Crystal record: NiAl5 (I4/mcm)

This crystal was derived from CoAl5 (I4/mcm; itself a constructed crystal) by replacing Co by Ni.

Method
r2SCAN: meta-GGA DFT (our DFT code), gave the structure
PBEsol: plane-wave DFT (our DFT code), relaxed for itself

Computing times, on virtual CPUs of a shared AMD EPYC server
Method | k-points | One run
r2SCAN (our DFT code) | 7×7×7 | 37 s on 1 CPU
PBEsol (our DFT code) | 7×7×7 | 22 s on 1 CPU
TM (VASP) | 7×7×7 | not given
r2SCAN+rVV10 (our DFT code) | 7×7×7 | 28 s on 1 CPU
HSE06 (our DFT code) | 7×7×7 | 52 s on 8 CPUs
PBEsol+DMFT (w2dynamics) | 6×6×6 | not given
One run is the wall time to compute the 12-atom cell from scratch, at fixed geometry with those k-points, plus any analysis of its bands, orbitals and charges, which differs between methods. DMFT's k-points and times are for primitive cells, which can have fewer atoms, and one run covers its bands and all the iterations of its loop.

The properties listed below are for a state with no moment on Ni. The resistivity is only the part that phonons cause in a perfect, ordered crystal, by the Boltzmann equation with harmonic phonons and no thermal expansion. In tests, half of 74 compounds measured 1.1 to 2 times r2SCAN's value, or 1.2 to 2.1 times PBEsol's, in part from their defects. A quarter measured more, carbides often several times as much, and a few about a third less than was computed. The mean over directions is the inverse of the mean conductivity, and is near a polycrystal's value.

Structure
The crystal is tetragonal (I4/mcm). Its primitive cell in POSCAR format:
NiAl5
1.0
-3.0837 3.0837 4.8833
3.0837 -3.0837 4.8833
3.0837 3.0837 -4.8833
Al Ni
10 2
Direct
0 0 0
0.5 0.5 0
0.7982 0.2982 0.8084
0.2018 0.7018 0.1916
0.2982 0.4898 0.5
0.7018 0.5102 0.5
0.4898 0.9898 0.1916
0.5102 0.0102 0.8084
0.9898 0.7982 0.5
0.0102 0.2018 0.5
0.25 0.25 0
0.75 0.75 0

Properties
Formation energy (eV/atom): r2SCAN gives −0.251, PBEsol gives −0.254
Volume per atom (Å³): r2SCAN gives 15.48, PBEsol gives 15.47
Resistivity from phonons at 300 K (mean over directions), in μΩ cm: r2SCAN gives 14.1, PBEsol gives 12.3
Bulk modulus (GPa): PBEsol gives 102

It has no band gap in r2SCAN. It has none in HSE06 either. The force field MEAM has no result, as its cell changes shape by over a third as it relaxes. Dynamical mean-field theory (PBEsol+DMFT in w2dynamics; U = 8.5 eV and J = 0.93 eV on Ni d) describes the paramagnet at 600 K. Such results depend on U and J. The paramagnet is a Fermi liquid. It has a mass enhancement of 1.0 and no large unscreened d moment.

Stability
At 0 K, r2SCAN finds no imaginary vibration in a supercell of 96 atoms.